Relaxed surfaces of TiPd12 (Im-3)

Miller indices refer to the conventional cell with roughly a = 7.4 Å. A slab's termination, or an adsorbate's site, needn't be the most stable one. Unless it was free, the lattice is the bulk crystal's, which may come from another functional.

A (110) slab with O added as an adsorbate (1 O, 24 Pd and 2 Ti atoms), relaxed in RPBE with the first 15 atoms held:
27
Lattice="6.4996 0 0 -2.1665 6.1279 0 0 0 24.3389" pbc="T T F"
Pd 5.892 0.429 6.243
Pd 2.652 2.721 6.3
Pd 0.043 2.883 7.186
Pd 1.629 5.126 7.186
Pd 1.624 0.591 7.777
Pd 4.317 4.4 7.777
Pd 4.293 1.56 8.166
Ti 2.167 3.064 8.798
Pd 0.037 4.57 9.457
Pd 0.037 1.741 9.773
Pd 2.704 5.513 9.773
Pd 2.704 0.995 10.432
Pd 4.296 3.247 10.432
Pd 1.629 3.444 11.407
Pd -1.629 5.748 11.497
Pd -0.521 2.048 12.451
Pd 2.229 5.936 12.451
Pd 2.131 1.312 13.11
Pd 3.806 3.681 13.11
Pd -0.037 4.622 13.416
Ti 6.492 0.004 14.362
Pd 4.383 1.496 14.729
Pd 0.556 2.511 15.025
Pd 2.151 4.765 15.025
Pd 2.23 0.293 15.714
Pd 4.799 3.926 15.715
O -1.974 5.991 16.185

A (110) slab with O added as an adsorbate (1 O, 24 Pd and 2 Ti atoms), relaxed in RPBE with the first 15 atoms held:
27
Lattice="6.4996 0 0 -2.1665 6.1279 0 0 0 24.3389" pbc="T T F"
Pd 5.892 0.429 6.243
Pd 2.652 2.721 6.3
Pd 0.043 2.883 7.186
Pd 1.629 5.126 7.186
Pd 1.624 0.591 7.777
Pd 4.317 4.4 7.777
Pd 4.293 1.56 8.166
Ti 2.167 3.064 8.798
Pd 0.037 4.57 9.457
Pd 0.037 1.741 9.773
Pd 2.704 5.513 9.773
Pd 2.704 0.995 10.432
Pd 4.296 3.247 10.432
Pd 1.629 3.444 11.407
Pd -1.629 5.748 11.497
Pd -0.522 2.056 12.462
Pd 2.224 5.948 12.467
Pd 2.133 1.305 13.1
Pd 3.792 3.688 13.118
Pd -0.01 4.609 13.401
Ti 4.296 6.124 14.303
Pd 4.365 1.547 14.731
Pd 0.569 2.447 15.059
Pd 2.106 4.709 15.101
Pd 2.18 0.254 15.669
Pd 5.004 3.995 15.706
O 3.778 5.704 16.021

A (110) slab with O added as an adsorbate (1 O, 24 Pd and 2 Ti atoms), relaxed in RPBE with the first 15 atoms held:
27
Lattice="6.4996 0 0 -2.1665 6.1279 0 0 0 24.3389" pbc="T T F"
Pd 5.892 0.429 6.243
Pd 2.652 2.721 6.3
Pd 0.043 2.883 7.186
Pd 1.629 5.126 7.186
Pd 1.624 0.591 7.777
Pd 4.317 4.4 7.777
Pd 4.293 1.56 8.166
Ti 2.167 3.064 8.798
Pd 0.037 4.57 9.457
Pd 0.037 1.741 9.773
Pd 2.704 5.513 9.773
Pd 2.704 0.995 10.432
Pd 4.296 3.247 10.432
Pd 1.629 3.444 11.407
Pd -1.629 5.748 11.497
Pd -0.549 2.068 12.472
Pd 2.201 5.956 12.472
Pd 2.103 1.332 13.107
Pd 3.778 3.701 13.107
Pd 0.003 4.594 13.419
Ti 6.482 0.012 14.252
Pd 4.276 1.572 14.734
Pd 0.634 2.486 15.143
Pd 2.201 4.702 15.143
Pd 2.178 0.157 15.658
Pd 4.911 4.022 15.658
O 5.811 0.487 15.862

A (110) slab with CO added as an adsorbate (1 C, 1 O, 24 Pd and 2 Ti atoms), relaxed in RPBE with the first 15 atoms held:
28
Lattice="6.4996 0 0 -2.1665 6.1279 0 0 0 24.3389" pbc="T T F"
Pd 5.892 0.429 6.243
Pd 2.652 2.721 6.3
Pd 0.043 2.883 7.186
Pd 1.629 5.126 7.186
Pd 1.624 0.591 7.777
Pd 4.317 4.4 7.777
Pd 4.293 1.56 8.166
Ti 2.167 3.064 8.798
Pd 0.037 4.57 9.457
Pd 0.037 1.741 9.773
Pd 2.704 5.513 9.773
Pd 2.704 0.995 10.432
Pd 4.296 3.247 10.432
Pd 1.629 3.444 11.407
Pd -1.629 5.748 11.497
Pd -0.525 2.065 12.465
Pd 2.219 5.921 12.49
Pd 2.145 1.325 13.13
Pd 3.806 3.667 13.13
Pd -0.023 4.601 13.477
Ti 0.029 0.027 14.05
Pd 4.413 1.424 14.782
Pd 0.481 2.405 15.124
Pd 2.175 4.743 15.21
Pd 2.051 0.199 15.678
Pd 4.784 4.053 15.742
C 3.172 4.37 16.896
O 2.954 4.343 18.051

A (110) slab with CO added as an adsorbate (1 C, 1 O, 24 Pd and 2 Ti atoms), relaxed in RPBE with the first 17 atoms held:
28
Lattice="6.4996 0 0 -2.1665 6.1279 0 0 0 24.3389" pbc="T T F"
Pd 2.082 0.204 6.179
Pd 4.834 4.097 6.179
Pd 0.541 2.426 6.732
Pd 2.226 4.809 6.732
Pd 4.42 1.471 7.033
Ti -2.164 6.126 7.746
Pd -0.01 4.603 8.39
Pd 2.139 1.334 8.714
Pd 3.788 3.667 8.714
Pd -0.538 2.069 9.367
Pd 2.203 5.945 9.367
Pd -1.629 5.748 10.342
Pd 1.629 3.444 10.432
Pd 2.704 0.995 11.407
Pd 4.296 3.247 11.407
Pd 0.037 1.741 12.066
Pd 2.704 5.513 12.066
Pd 0.03 4.576 12.38
Ti 2.177 3.057 13.024
Pd 4.307 1.552 13.692
Pd 1.622 0.613 14.023
Pd 4.298 4.396 14.022
Pd 0.018 2.902 14.755
Pd 1.605 5.147 14.754
Pd 5.953 0.389 15.621
Pd 2.649 2.725 15.613
C 1.045 3.861 16.3
O 0.727 4.089 17.423

A (110) slab with CO added as an adsorbate (1 C, 1 O, 24 Pd and 2 Ti atoms), relaxed in RPBE with the first 17 atoms held:
28
Lattice="6.4996 0 0 -2.1665 6.1279 0 0 0 24.3389" pbc="T T F"
Pd 2.082 0.204 6.179
Pd 4.834 4.097 6.179
Pd 0.541 2.426 6.732
Pd 2.226 4.809 6.732
Pd 4.42 1.471 7.033
Ti -2.164 6.126 7.746
Pd -0.01 4.603 8.39
Pd 2.139 1.334 8.714
Pd 3.788 3.667 8.714
Pd -0.538 2.069 9.367
Pd 2.203 5.945 9.367
Pd -1.629 5.748 10.342
Pd 1.629 3.444 10.432
Pd 2.704 0.995 11.407
Pd 4.296 3.247 11.407
Pd 0.037 1.741 12.066
Pd 2.704 5.513 12.066
Pd 0.058 4.601 12.417
Ti 2.177 3.047 13.054
Pd 4.282 1.561 13.673
Pd 4.292 4.415 14.049
Pd 1.581 0.619 14.059
Pd 0.011 2.883 14.635
Pd 1.54 5.184 14.801
Pd 2.634 2.713 15.543
Pd 5.886 0.413 15.693
C 2.276 5.589 16.649
O 1.959 5.406 17.768

A (310) slab (48 Pd and 4 Ti atoms), relaxed in RPBE:
52
Lattice="7.5051 0 0 -3.7526 11.8667 0 0 0 22.975" pbc="T T F"
Pd 0 0.318 7.544
Pd -1.471 8.239 7.555
Pd 1.471 8.239 7.555
Pd 3.753 4.119 7.676
Pd 2.399 1.683 7.829
Pd 5.106 1.683 7.829
Pd -1.385 5.465 8.099
Pd 1.385 5.465 8.099
Ti 3.753 9.535 8.098
Pd 0 3.058 8.199
Pd -1.441 10.87 8.27
Pd 1.441 10.87 8.27
Pd 3.753 6.917 8.389
Pd 0 7.376 9.747
Pd 2.305 3.458 9.9
Pd 5.2 3.458 9.9
Pd 3.753 11.243 10.047
Pd -2.365 8.797 10.131
Pd 2.365 8.797 10.131
Ti 0 4.771 10.302
Pd 2.37 0.735 10.485
Pd 5.136 0.735 10.485
Pd 0 10.141 10.597
Pd 2.313 6.079 10.69
Pd 5.192 6.079 10.69
Pd 0 2.14 10.839
Pd 3.753 2.606 12.136
Pd -2.313 10.535 12.285
Pd 2.313 10.535 12.285
Pd 0 6.473 12.378
Pd 1.383 4.011 12.49
Pd 6.122 4.011 12.49
Ti 0 11.842 12.673
Pd -2.365 7.816 12.844
Pd 2.365 7.816 12.844
Pd 3.753 5.37 12.928
Pd 1.447 1.289 13.075
Pd 6.058 1.289 13.075
Pd 0 9.237 13.228
Pd 3.753 9.696 14.585
Pd -1.441 5.743 14.705
Pd 1.441 5.743 14.705
Pd 3.753 1.689 14.776
Ti 3.753 7.078 14.877
Pd -1.385 11.148 14.876
Pd 1.385 11.148 14.876
Pd 1.353 3.064 15.146
Pd 6.152 3.064 15.146
Pd 0 0.627 15.299
Pd 3.753 4.429 15.43
Pd -1.471 8.375 15.42
Pd 1.471 8.375 15.42

A (310) slab with O added as an adsorbate (1 O, 48 Pd and 4 Ti atoms), relaxed in RPBE with the first 27 atoms held:
53
Lattice="7.5051 0 0 -3.7526 11.8667 0 0 0 22.975" pbc="T T F"
Pd 0 0.318 6.294
Pd -1.471 8.239 6.305
Pd 1.471 8.239 6.305
Pd 3.753 4.119 6.426
Pd 2.399 1.683 6.579
Pd 5.106 1.683 6.579
Pd -1.385 5.465 6.849
Pd 1.385 5.465 6.849
Ti 3.753 9.535 6.848
Pd 0 3.058 6.949
Pd -1.441 10.87 7.02
Pd 1.441 10.87 7.02
Pd 3.753 6.917 7.139
Pd 0 7.376 8.497
Pd 2.305 3.458 8.65
Pd 5.2 3.458 8.65
Pd 3.753 11.243 8.797
Pd -2.365 8.797 8.881
Pd 2.365 8.797 8.881
Ti 0 4.771 9.052
Pd 2.37 0.735 9.235
Pd 5.136 0.735 9.235
Pd 0 10.141 9.347
Pd 2.313 6.079 9.44
Pd 5.192 6.079 9.44
Pd 0 2.14 9.589
Pd 3.753 2.606 10.886
Pd -2.306 10.517 11.034
Pd 2.303 10.521 11.017
Pd -0.013 6.482 11.122
Pd 1.391 4.025 11.236
Pd 6.124 4.008 11.242
Ti -0.001 11.852 11.416
Pd -2.365 7.813 11.593
Pd 2.383 7.793 11.61
Pd 3.767 5.388 11.658
Pd 1.443 1.279 11.813
Pd 6.057 1.278 11.817
Pd 0.031 9.205 11.987
Pd 3.742 9.703 13.258
Pd -1.459 5.717 13.442
Pd 1.404 5.722 13.386
Pd 3.733 1.633 13.532
Pd -1.39 11.116 13.608
Pd 1.38 11.137 13.605
Pd 1.329 3.034 13.887
Pd 6.134 3.032 13.897
Pd -0.003 0.598 14.033
Ti 3.717 7.074 13.997
Pd 3.732 4.326 14.058
Pd -1.464 8.372 14.137
Pd 1.363 8.412 14.19
O 2.898 7.501 15.442

A (310) slab with O added as an adsorbate (1 O, 48 Pd and 4 Ti atoms), relaxed in RPBE with the first 27 atoms held:
53
Lattice="7.5051 0 0 -3.7526 11.8667 0 0 0 22.975" pbc="T T F"
Pd 0 0.318 6.294
Pd -1.471 8.239 6.305
Pd 1.471 8.239 6.305
Pd 3.753 4.119 6.426
Pd 2.399 1.683 6.579
Pd 5.106 1.683 6.579
Pd -1.385 5.465 6.849
Pd 1.385 5.465 6.849
Ti 3.753 9.535 6.848
Pd 0 3.058 6.949
Pd -1.441 10.87 7.02
Pd 1.441 10.87 7.02
Pd 3.753 6.917 7.139
Pd 0 7.376 8.497
Pd 2.305 3.458 8.65
Pd 5.2 3.458 8.65
Pd 3.753 11.243 8.797
Pd -2.365 8.797 8.881
Pd 2.365 8.797 8.881
Ti 0 4.771 9.052
Pd 2.37 0.735 9.235
Pd 5.136 0.735 9.235
Pd 0 10.141 9.347
Pd 2.313 6.079 9.44
Pd 5.192 6.079 9.44
Pd 0 2.14 9.589
Pd 3.753 2.606 10.886
Pd 2.697 10.774 11.237
Pd -1.34 4.357 11.302
Pd -1.952 10.063 11.309
Pd 1.326 3.618 11.395
Pd 3.248 7.993 11.367
Pd -1.598 7.359 11.523
Pd 1.254 0.805 11.632
Pd 3.6 5.306 11.618
Pd 0.836 6.231 11.602
Pd 0.679 8.938 11.573
Ti 0.179 11.783 11.598
Pd 6.059 1.576 11.743
Pd 3.975 9.487 13.515
Pd 2.336 2.227 13.646
Pd 4.624 3.854 13.609
Pd -0.24 3.096 13.666
Ti 4.29 6.76 13.678
Pd 1.367 10.434 13.731
Pd -1.263 11.319 13.749
Pd -0.814 5.793 13.783
Pd -0.974 8.593 13.804
Pd 7.32 0.314 13.88
Pd 1.943 4.881 13.899
Pd 1.635 7.718 13.887
Pd 4.72 1.168 13.99
O 3.091 6.483 14.946

A (310) slab (48 Pd and 4 Ti atoms), relaxed in RPBE with the first 27 atoms held:
52
Lattice="7.5051 0 0 -3.7526 11.8667 0 0 0 22.975" pbc="T T F"
Pd 0 0.318 6.294
Pd -1.471 8.239 6.305
Pd 1.471 8.239 6.305
Pd 3.753 4.119 6.426
Pd 2.399 1.683 6.579
Pd 5.106 1.683 6.579
Pd -1.385 5.465 6.849
Pd 1.385 5.465 6.849
Ti 3.753 9.535 6.848
Pd 0 3.058 6.949
Pd -1.441 10.87 7.02
Pd 1.441 10.87 7.02
Pd 3.753 6.917 7.139
Pd 0 7.376 8.497
Pd 2.305 3.458 8.65
Pd 5.2 3.458 8.65
Pd 3.753 11.243 8.797
Pd -2.365 8.797 8.881
Pd 2.365 8.797 8.881
Ti 0 4.771 9.052
Pd 2.37 0.735 9.235
Pd 5.136 0.735 9.235
Pd 0 10.141 9.347
Pd 2.313 6.079 9.44
Pd 5.192 6.079 9.44
Pd 0 2.14 9.589
Pd 3.753 2.606 10.886
Pd -1.34 4.386 11.342
Pd 3.32 8.031 11.327
Pd -1.912 10.079 11.336
Pd 2.773 10.816 11.28
Pd 1.303 3.64 11.365
Pd 1.304 0.837 11.644
Pd 3.588 5.285 11.602
Pd 0.893 6.281 11.646
Pd -1.548 7.368 11.558
Pd 0.745 8.991 11.567
Ti 0.227 11.767 11.603
Pd 6.09 1.61 11.732
Ti 4.32 6.8 13.424
Pd 2.381 2.307 13.636
Pd 4.08 9.456 13.585
Pd -0.25 3.13 13.689
Pd 4.619 4.028 13.745
Pd 1.999 4.972 13.839
Pd -0.78 5.859 13.827
Pd 1.907 7.707 13.834
Pd -0.817 8.649 13.825
Pd 1.447 10.466 13.761
Pd -1.189 11.375 13.76
Pd 7.374 0.332 13.872
Pd 4.779 1.246 13.974

A (310) slab with CO added as an adsorbate (1 C, 1 O, 48 Pd and 4 Ti atoms), relaxed in RPBE with the first 27 atoms held:
54
Lattice="7.5051 0 0 -3.7526 11.8667 0 0 0 22.975" pbc="T T F"
Pd 0 0.318 6.294
Pd -1.471 8.239 6.305
Pd 1.471 8.239 6.305
Pd 3.753 4.119 6.426
Pd 2.399 1.683 6.579
Pd 5.106 1.683 6.579
Pd -1.385 5.465 6.849
Pd 1.385 5.465 6.849
Ti 3.753 9.535 6.848
Pd 0 3.058 6.949
Pd -1.441 10.87 7.02
Pd 1.441 10.87 7.02
Pd 3.753 6.917 7.139
Pd 0 7.376 8.497
Pd 2.305 3.458 8.65
Pd 5.2 3.458 8.65
Pd 3.753 11.243 8.797
Pd -2.365 8.797 8.881
Pd 2.365 8.797 8.881
Ti 0 4.771 9.052
Pd 2.37 0.735 9.235
Pd 5.136 0.735 9.235
Pd 0 10.141 9.347
Pd 2.313 6.079 9.44
Pd 5.192 6.079 9.44
Pd 0 2.14 9.589
Pd 3.753 2.606 10.886
Pd -2.31 10.533 11.03
Pd 2.31 10.533 11.03
Pd 0 6.472 11.116
Pd 1.378 4.006 11.243
Pd 6.128 4.006 11.243
Ti 0 11.851 11.43
Pd -2.368 7.813 11.589
Pd 2.368 7.813 11.589
Pd 3.753 5.354 11.677
Pd 1.443 1.288 11.839
Pd 6.061 1.288 11.839
Pd 0 9.223 11.969
Pd 3.752 9.704 13.315
Pd -1.441 5.752 13.433
Pd 1.441 5.753 13.433
Pd 3.752 1.677 13.521
Ti 3.753 7.057 13.625
Pd -1.377 11.119 13.622
Pd 1.376 11.119 13.622
Pd 1.387 3.063 13.983
Pd 6.118 3.062 13.984
Pd 0 0.592 14.117
Pd 3.752 4.443 14.202
Pd -1.484 8.37 14.169
Pd 1.484 8.37 14.169
C 0 2.294 15.289
O 0 2.333 16.483

A (310) slab with CO added as an adsorbate (1 C, 1 O, 48 Pd and 4 Ti atoms), relaxed in RPBE with the first 27 atoms held:
54
Lattice="7.5051 0 0 -3.7526 11.8667 0 0 0 22.975" pbc="T T F"
Pd 0 0.318 6.294
Pd -1.471 8.239 6.305
Pd 1.471 8.239 6.305
Pd 3.753 4.119 6.426
Pd 2.399 1.683 6.579
Pd 5.106 1.683 6.579
Pd -1.385 5.465 6.849
Pd 1.385 5.465 6.849
Ti 3.753 9.535 6.848
Pd 0 3.058 6.949
Pd -1.441 10.87 7.02
Pd 1.441 10.87 7.02
Pd 3.753 6.917 7.139
Pd 0 7.376 8.497
Pd 2.305 3.458 8.65
Pd 5.2 3.458 8.65
Pd 3.753 11.243 8.797
Pd -2.365 8.797 8.881
Pd 2.365 8.797 8.881
Ti 0 4.771 9.052
Pd 2.37 0.735 9.235
Pd 5.136 0.735 9.235
Pd 0 10.141 9.347
Pd 2.313 6.079 9.44
Pd 5.192 6.079 9.44
Pd 0 2.14 9.589
Pd 3.753 2.606 10.886
Pd -2.302 10.555 11.045
Pd 2.302 10.555 11.045
Pd 0 6.487 11.123
Pd 1.385 4.026 11.237
Pd 6.12 4.026 11.236
Ti 0 11.849 11.39
Pd -2.365 7.827 11.583
Pd 2.365 7.827 11.583
Pd 3.752 5.378 11.683
Pd 1.455 1.303 11.828
Pd 6.05 1.303 11.828
Pd 0 9.253 11.99
Pd 3.752 9.732 13.297
Pd -1.44 5.758 13.441
Pd 1.44 5.757 13.442
Pd 3.753 1.69 13.616
Ti 3.752 7.111 13.628
Pd -1.387 11.158 13.714
Pd 1.386 11.157 13.714
Pd 1.346 3.105 13.889
Pd 6.16 3.106 13.888
Pd -0.001 0.663 14.042
Pd 3.753 4.452 14.187
Pd -1.495 8.366 14.177
Pd 1.495 8.365 14.177
C 3.752 0.138 15.021
O 3.751 0.197 16.209

A (310) slab with CO added as an adsorbate (1 C, 1 O, 48 Pd and 4 Ti atoms), relaxed in RPBE with the first 27 atoms held:
54
Lattice="7.5051 0 0 -3.7526 11.8667 0 0 0 22.975" pbc="T T F"
Pd 0 0.318 6.294
Pd -1.471 8.239 6.305
Pd 1.471 8.239 6.305
Pd 3.753 4.119 6.426
Pd 2.399 1.683 6.579
Pd 5.106 1.683 6.579
Pd -1.385 5.465 6.849
Pd 1.385 5.465 6.849
Ti 3.753 9.535 6.848
Pd 0 3.058 6.949
Pd -1.441 10.87 7.02
Pd 1.441 10.87 7.02
Pd 3.753 6.917 7.139
Pd 0 7.376 8.497
Pd 2.305 3.458 8.65
Pd 5.2 3.458 8.65
Pd 3.753 11.243 8.797
Pd -2.365 8.797 8.881
Pd 2.365 8.797 8.881
Ti 0 4.771 9.052
Pd 2.37 0.735 9.235
Pd 5.136 0.735 9.235
Pd 0 10.141 9.347
Pd 2.313 6.079 9.44
Pd 5.192 6.079 9.44
Pd 0 2.14 9.589
Pd 3.753 2.606 10.886
Pd 3.382 8.055 11.296
Pd -1.887 10.104 11.333
Pd 2.81 10.842 11.294
Pd 1.299 3.648 11.389
Pd -1.348 4.407 11.368
Pd -1.472 7.399 11.497
Pd 0.805 9.006 11.551
Ti 0.261 11.771 11.606
Pd 1.34 0.87 11.655
Pd 6.099 1.626 11.722
Pd 3.592 5.311 11.651
Pd 0.941 6.287 11.684
Ti 4.41 6.928 13.379
Pd 4.118 9.495 13.589
Pd -0.313 3.13 13.705
Pd 2.328 2.28 13.773
Pd -0.797 5.852 13.813
Pd 1.969 7.729 13.818
Pd -0.783 8.638 13.798
Pd 1.472 10.474 13.755
Pd -1.169 11.366 13.76
Pd -0.098 0.361 13.878
Pd 4.589 4.038 13.867
Pd 1.956 4.993 13.918
Pd 4.799 1.233 13.963
C 2.963 3.678 15.156
O 3.003 3.644 16.345

A (310) slab with CO added as an adsorbate (1 C, 1 O, 48 Pd and 4 Ti atoms), relaxed in RPBE with the first 27 atoms held:
54
Lattice="7.5051 0 0 -3.7526 11.8667 0 0 0 22.975" pbc="T T F"
Pd 0 0.318 6.294
Pd -1.471 8.239 6.305
Pd 1.471 8.239 6.305
Pd 3.753 4.119 6.426
Pd 2.399 1.683 6.579
Pd 5.106 1.683 6.579
Pd -1.385 5.465 6.849
Pd 1.385 5.465 6.849
Ti 3.753 9.535 6.848
Pd 0 3.058 6.949
Pd -1.441 10.87 7.02
Pd 1.441 10.87 7.02
Pd 3.753 6.917 7.139
Pd 0 7.376 8.497
Pd 2.305 3.458 8.65
Pd 5.2 3.458 8.65
Pd 3.753 11.243 8.797
Pd -2.365 8.797 8.881
Pd 2.365 8.797 8.881
Ti 0 4.771 9.052
Pd 2.37 0.735 9.235
Pd 5.136 0.735 9.235
Pd 0 10.141 9.347
Pd 2.313 6.079 9.44
Pd 5.192 6.079 9.44
Pd 0 2.14 9.589
Pd 3.753 2.606 10.886
Pd 3.302 8.03 11.322
Pd -1.926 10.053 11.338
Pd 2.734 10.809 11.27
Pd 1.31 3.624 11.381
Pd -1.322 4.384 11.352
Pd 1.28 0.816 11.635
Pd 3.602 5.287 11.619
Pd -1.571 7.326 11.594
Pd 0.712 8.957 11.556
Ti 0.201 11.763 11.597
Pd 6.088 1.612 11.74
Pd 0.889 6.261 11.659
Ti 4.241 6.847 13.433
Pd 2.364 2.282 13.625
Pd 4.05 9.436 13.588
Pd 1.406 10.426 13.744
Pd -0.245 3.101 13.812
Pd 4.627 3.967 13.826
Pd 2.047 4.97 13.837
Pd 1.855 7.695 13.842
Pd -0.849 8.626 13.837
Pd -1.232 11.352 13.756
Pd 7.341 0.296 13.86
Pd -0.772 5.842 13.904
Pd 4.74 1.177 13.959
C -1.324 4.252 15.165
O -1.31 4.223 16.354

A (111) slab (48 Pd and 4 Ti atoms), relaxed in RPBE:
52
Lattice="10.6139 0 0 5.3069 9.1919 0 0 0 22.2751" pbc="T T F"
Pd 11.549 3.756 7.432
Pd 8.092 6.504 7.432
Pd 12.201 8.124 7.432
Pd 9.989 1.483 7.91
Pd 6.018 1.601 7.878
Pd 3.685 3.179 7.878
Pd 6.218 4.411 7.878
Pd 14.949 7.909 7.91
Pd 6.904 8.991 7.91
Ti 10.614 6.128 8.045
Pd 8.926 4.036 8.291
Pd 13.27 5.712 8.291
Pd 9.646 8.636 8.291
Pd 7.981 0.436 9.54
Pd 1.694 2.062 9.54
Pd 6.246 6.694 9.54
Ti 0 0 9.992
Pd 11.31 4.636 10.025
Pd 8.974 6.271 10.025
Pd 11.558 7.476 10.025
Pd 4.382 1.713 10.103
Pd 6.94 2.938 10.103
Pd 4.599 4.541 10.103
Pd 9.644 2.468 10.53
Pd 14.268 7.118 10.53
Pd 7.929 8.798 10.53
Pd 6.277 0.596 11.746
Pd 2.685 3.458 11.746
Pd 6.96 5.138 11.746
Pd 8.981 0.126 12.172
Pd 0.925 1.351 12.172
Pd 9.67 4.78 12.25
Pd 12.254 5.985 12.25
Pd 9.918 7.62 12.25
Pd 6.015 7.715 12.172
Ti 5.307 3.064 12.284
Pd 3.613 1.002 12.735
Pd 7.939 2.628 12.735
Pd 4.368 5.562 12.735
Pd 11.581 3.62 13.984
Pd 7.958 6.544 13.984
Pd 12.302 8.22 13.984
Ti 10.614 6.128 14.23
Pd 9.903 1.463 14.397
Pd 5.932 1.581 14.366
Pd 3.71 3.264 14.366
Pd 6.279 4.347 14.366
Pd 15.01 7.845 14.397
Pd 6.929 9.077 14.397
Pd 9.027 4.132 14.843
Pd 13.136 5.752 14.843
Pd 9.678 8.5 14.843

A (111) slab with O added as an adsorbate (1 O, 48 Pd and 4 Ti atoms), relaxed in RPBE with the first 26 atoms held:
53
Lattice="10.6139 0 0 5.3069 9.1919 0 0 0 22.2751" pbc="T T F"
Pd 11.549 3.756 6.182
Pd 8.092 6.504 6.182
Pd 12.201 8.124 6.182
Pd 6.018 1.601 6.628
Pd 3.685 3.179 6.628
Pd 6.218 4.411 6.628
Pd 9.989 1.483 6.66
Pd 14.949 7.909 6.66
Pd 6.904 8.991 6.66
Ti 10.614 6.128 6.795
Pd 8.926 4.036 7.041
Pd 13.27 5.712 7.041
Pd 9.646 8.636 7.041
Pd 7.981 0.436 8.29
Pd 1.694 2.062 8.29
Pd 6.246 6.694 8.29
Ti 0 0 8.742
Pd 11.31 4.636 8.775
Pd 8.974 6.271 8.775
Pd 11.558 7.476 8.775
Pd 4.382 1.713 8.853
Pd 6.94 2.938 8.853
Pd 4.599 4.541 8.853
Pd 9.644 2.468 9.28
Pd 14.268 7.118 9.28
Pd 7.929 8.798 9.28
Pd 6.273 0.598 10.468
Pd 2.691 3.446 10.492
Pd 6.967 5.136 10.49
Pd 8.996 0.15 10.905
Pd 0.94 1.352 10.91
Pd 6 7.722 10.904
Ti 5.306 3.066 11.026
Pd 9.672 4.789 11.003
Pd 12.247 5.948 11.001
Pd 9.955 7.595 11.026
Pd 3.637 0.959 11.504
Pd 7.934 2.637 11.46
Pd 4.367 5.556 11.459
Pd 7.931 6.556 12.641
Pd 12.331 8.21 12.623
Pd 11.572 3.627 12.724
Pd 9.903 1.471 13.134
Pd 5.947 1.575 13.084
Pd 3.695 3.224 13.104
Pd 6.25 4.353 13.107
Pd 15.02 7.853 13.132
Pd 6.898 9.106 13.139
Ti 10.616 6.145 13.321
Pd 8.962 4.075 13.553
Pd 13.228 5.734 13.559
Pd 9.589 8.611 13.616
O 10.298 6.932 14.815

A (111) slab with CO added as an adsorbate (1 C, 1 O, 48 Pd and 4 Ti atoms), relaxed in RPBE with the first 26 atoms held:
54
Lattice="10.6139 0 0 5.3069 9.1919 0 0 0 22.2751" pbc="T T F"
Pd 11.549 3.756 6.182
Pd 8.092 6.504 6.182
Pd 12.201 8.124 6.182
Pd 6.018 1.601 6.628
Pd 3.685 3.179 6.628
Pd 6.218 4.411 6.628
Pd 9.989 1.483 6.66
Pd 14.949 7.909 6.66
Pd 6.904 8.991 6.66
Ti 10.614 6.128 6.795
Pd 8.926 4.036 7.041
Pd 13.27 5.712 7.041
Pd 9.646 8.636 7.041
Pd 7.981 0.436 8.29
Pd 1.694 2.062 8.29
Pd 6.246 6.694 8.29
Ti 0 0 8.742
Pd 11.31 4.636 8.775
Pd 8.974 6.271 8.775
Pd 11.558 7.476 8.775
Pd 4.382 1.713 8.853
Pd 6.94 2.938 8.853
Pd 4.599 4.541 8.853
Pd 9.644 2.468 9.28
Pd 14.268 7.118 9.28
Pd 7.929 8.798 9.28
Pd 6.288 0.611 10.484
Pd 2.692 3.441 10.484
Pd 6.941 5.141 10.484
Pd 8.986 0.138 10.932
Pd 0.933 1.34 10.932
Pd 6.001 7.714 10.933
Ti 5.307 3.064 11.026
Pd 9.657 4.784 10.995
Pd 12.256 5.971 10.995
Pd 9.928 7.629 10.995
Pd 3.624 0.991 11.489
Pd 7.943 2.644 11.489
Pd 4.353 5.558 11.489
Pd 11.579 3.637 12.704
Pd 7.973 6.538 12.704
Pd 12.288 8.21 12.704
Ti 10.614 6.128 12.969
Pd 5.945 1.584 13.107
Pd 3.705 3.251 13.107
Pd 6.269 4.358 13.108
Pd 9.878 1.478 13.23
Pd 15.008 7.818 13.23
Pd 6.952 9.091 13.231
Pd 9.024 4.141 13.608
Pd 13.13 5.746 13.609
Pd 9.686 8.499 13.608
C 10.613 0.001 14.466
O 0 0.001 15.662

A (111) slab with CO added as an adsorbate (1 C, 1 O, 48 Pd and 4 Ti atoms), relaxed in RPBE with the first 26 atoms held:
54
Lattice="10.6139 0 0 5.3069 9.1919 0 0 0 22.2751" pbc="T T F"
Pd 11.549 3.756 6.182
Pd 8.092 6.504 6.182
Pd 12.201 8.124 6.182
Pd 6.018 1.601 6.628
Pd 3.685 3.179 6.628
Pd 6.218 4.411 6.628
Pd 9.989 1.483 6.66
Pd 14.949 7.909 6.66
Pd 6.904 8.991 6.66
Ti 10.614 6.128 6.795
Pd 8.926 4.036 7.041
Pd 13.27 5.712 7.041
Pd 9.646 8.636 7.041
Pd 7.981 0.436 8.29
Pd 1.694 2.062 8.29
Pd 6.246 6.694 8.29
Ti 0 0 8.742
Pd 11.31 4.636 8.775
Pd 8.974 6.271 8.775
Pd 11.558 7.476 8.775
Pd 4.382 1.713 8.853
Pd 6.94 2.938 8.853
Pd 4.599 4.541 8.853
Pd 9.644 2.468 9.28
Pd 14.268 7.118 9.28
Pd 7.929 8.798 9.28
Pd 6.27 0.616 10.518
Pd 2.705 3.454 10.517
Pd 6.944 5.122 10.518
Pd 8.981 0.134 10.919
Pd 0.931 1.347 10.92
Pd 6.007 7.712 10.92
Ti 5.306 3.064 10.974
Pd 9.664 4.785 11.001
Pd 12.25 5.978 11.002
Pd 9.925 7.621 11.001
Pd 3.623 0.997 11.485
Pd 7.936 2.639 11.486
Pd 4.358 5.556 11.485
Pd 11.598 3.617 12.722
Pd 7.944 6.53 12.723
Pd 12.294 8.239 12.723
Ti 10.612 6.128 12.986
Pd 9.909 1.47 13.142
Pd 14.999 7.849 13.142
Pd 6.93 9.067 13.143
Pd 5.921 1.585 13.204
Pd 3.713 3.269 13.201
Pd 6.276 4.34 13.204
Pd 9.055 4.141 13.608
Pd 13.112 5.775 13.61
Pd 9.67 8.469 13.61
C 5.299 3.066 14.542
O 5.301 3.066 15.733
